Relaxed surfaces of V3Se10Te2Mo3 (P31m)

Miller indices refer to the conventional cell with roughly a = 5.8 Å, c = 13.4 Å. A slab's termination, or an adsorbate's site, needn't be the most stable one. Unless it was free, the lattice is the bulk crystal's, which may come from another functional.

A (0001) slab (3 Mo, 10 Se, 2 Te and 3 V atoms, net moment 3.3 μB), relaxed in r2SCAN with the first 9 atoms held:
18
Lattice="5.9009 0 0 -2.9505 5.1104 0 0 0 24.7312" pbc="T T F"
Se 3.932 0 6.038
Se 0.984 1.705 6.038
Se -1.966 3.405 6.038
V 0 0 7.571
V 2.95 1.703 7.58
V 0 3.407 7.58
Se 1.964 0 9.114
Se -0.982 1.701 9.114
Se 1.969 3.41 9.114
Te 2.95 1.703 12.681
Te 0 3.407 12.681
Se 0 0 12.901
Mo 1.932 0 14.535
Mo -0.966 1.673 14.535
Mo 1.984 3.437 14.535
Se 2.95 1.703 16.129
Se 0 3.407 16.129
Se 0 0 16.192

A (0001) slab with H added as an adsorbate (1 H, 9 Mo, 30 Se, 6 Te and 9 V atoms, net moment 10.7 μB), relaxed in r2SCAN with the first 27 atoms held:
55
Lattice="0 10.2207 0 -8.8514 5.1104 0 0 0 24.7312" pbc="T T F"
Se 0 0 6.039
Se -2.95 5.11 6.039
Se -5.901 10.221 6.039
Se -2.95 1.703 6.102
Se -5.901 3.407 6.102
Se 0 3.407 6.102
Se -5.901 6.814 6.102
Se 0 6.814 6.102
Se -2.95 8.517 6.102
Mo -0.966 1.673 7.696
Mo -3.917 3.437 7.696
Mo -6.919 5.11 7.696
Mo -1.018 5.11 7.696
Mo -3.917 6.784 7.696
Mo -6.867 8.547 7.696
Mo -0.966 8.547 7.696
Mo -3.969 10.221 7.696
Mo -6.867 11.894 7.696
Se 0 0 9.33
Se -2.95 5.11 9.33
Se -5.901 10.221 9.33
Te -2.95 1.703 9.551
Te -5.901 3.407 9.551
Te 0 3.407 9.551
Te -5.901 6.814 9.551
Te 0 6.814 9.551
Te -2.95 8.517 9.551
Se -3.937 3.361 13.06
Se -1.058 5.165 13.079
Se -3.885 6.809 13.073
Se -1.028 8.431 13.08
Se -3.942 10.217 13.066
Se -6.862 11.87 13.058
Se -0.97 1.676 13.164
Se -6.952 8.49 13.243
Se -6.897 5.094 13.312
V -0.267 3.601 14.625
V -5.639 6.901 14.628
V -0.221 9.989 14.632
V -2.921 11.897 14.644
V -5.818 13.456 14.616
V -3.084 4.978 14.699
V -3.037 8.643 14.682
V -5.841 10.217 14.654
V -8.678 11.904 14.709
Se -7.899 6.81 15.862
Se -1.976 6.8 16.022
Se -4.956 5.084 16.206
Se -7.886 10.184 16.202
Se -4.904 11.892 16.239
Se -7.851 13.603 16.202
Se -2.023 3.396 16.268
Se -4.907 8.525 16.276
Se -1.993 10.197 16.272
H -7.952 6.836 17.338

A (0001) slab (9 Mo, 30 Se, 6 Te and 9 V atoms, net moment 9.8 μB), relaxed in r2SCAN with the first 27 atoms held:
54
Lattice="0 10.2207 0 -8.8514 5.1104 0 0 0 24.7312" pbc="T T F"
Se 0 0 6.039
Se -2.95 5.11 6.039
Se -5.901 10.221 6.039
Se -2.95 1.703 6.102
Se -5.901 3.407 6.102
Se 0 3.407 6.102
Se -5.901 6.814 6.102
Se 0 6.814 6.102
Se -2.95 8.517 6.102
Mo -0.966 1.673 7.696
Mo -3.917 3.437 7.696
Mo -6.919 5.11 7.696
Mo -1.018 5.11 7.696
Mo -3.917 6.784 7.696
Mo -6.867 8.547 7.696
Mo -0.966 8.547 7.696
Mo -3.969 10.221 7.696
Mo -6.867 11.894 7.696
Se 0 0 9.33
Se -2.95 5.11 9.33
Se -5.901 10.221 9.33
Te -2.95 1.703 9.551
Te -5.901 3.407 9.551
Te 0 3.407 9.551
Te -5.901 6.814 9.551
Te 0 6.814 9.551
Te -2.95 8.517 9.551
Se -0.992 1.705 13.099
Se -3.913 3.382 13.081
Se -3.88 6.798 13.13
Se -6.862 8.541 13.094
Se -0.981 8.478 13.128
Se -3.929 10.221 13.068
Se -6.85 11.903 13.076
Se -6.87 5.102 13.23
Se -0.978 5.114 13.193
V -5.799 6.933 14.584
V -8.826 8.512 14.649
V -0.14 10.207 14.588
V -5.821 13.504 14.643
V -3.02 4.966 14.729
V -3.003 8.627 14.667
V -5.851 10.233 14.664
V -8.68 11.931 14.714
V -2.974 11.891 14.655
Se -7.842 6.791 16.121
Se -1.95 6.806 16.072
Se -1.948 3.369 16.208
Se -4.94 5.11 16.184
Se -4.903 8.523 16.234
Se -7.828 10.203 16.212
Se -1.963 10.223 16.235
Se -4.896 11.909 16.247
Se -7.84 13.655 16.182

A (0001) slab with O2H added as an adsorbate (1 H, 9 Mo, 2 O, 30 Se, 6 Te and 9 V atoms, net moment 10.6 μB), relaxed in r2SCAN with the first 27 atoms held:
57
Lattice="0 10.2207 0 -8.8514 5.1104 0 0 0 24.7312" pbc="T T F"
Se 0 0 6.039
Se -2.95 5.11 6.039
Se -5.901 10.221 6.039
Se -2.95 1.703 6.102
Se -5.901 3.407 6.102
Se 0 3.407 6.102
Se -5.901 6.814 6.102
Se 0 6.814 6.102
Se -2.95 8.517 6.102
Mo -0.966 1.673 7.696
Mo -3.917 3.437 7.696
Mo -6.919 5.11 7.696
Mo -1.018 5.11 7.696
Mo -3.917 6.784 7.696
Mo -6.867 8.547 7.696
Mo -0.966 8.547 7.696
Mo -3.969 10.221 7.696
Mo -6.867 11.894 7.696
Se 0 0 9.33
Se -2.95 5.11 9.33
Se -5.901 10.221 9.33
Te -2.95 1.703 9.551
Te -5.901 3.407 9.551
Te 0 3.407 9.551
Te -5.901 6.814 9.551
Te 0 6.814 9.551
Te -2.95 8.517 9.551
Se -0.984 8.565 13.048
Se -0.974 1.703 13.066
Se -0.92 5.102 13.065
Se -6.918 8.606 13.072
Se -3.9 10.262 13.055
Se -6.936 11.863 13.052
Se -3.976 3.434 13.238
Se -6.878 5.141 13.155
Se -3.94 6.81 13.359
V -2.883 1.702 14.645
V -2.644 5.011 14.648
V -8.809 5.129 14.646
V -6.131 7.054 14.636
V -2.844 8.693 14.63
V -6.157 13.43 14.602
V -0.075 3.274 14.685
V -0.117 6.942 14.671
V -5.712 10.245 14.704
Se -4.936 5.107 15.751
Se -7.862 10.235 16.009
Se -1.975 6.842 16.202
Se -4.888 8.547 16.201
Se -1.942 10.253 16.245
Se -4.925 11.972 16.194
Se -1.945 3.39 16.289
Se -7.88 6.825 16.282
Se -7.902 13.629 16.253
O -5.171 4.851 17.598
O -4.489 5.867 18.333
H -5.187 6.532 18.442
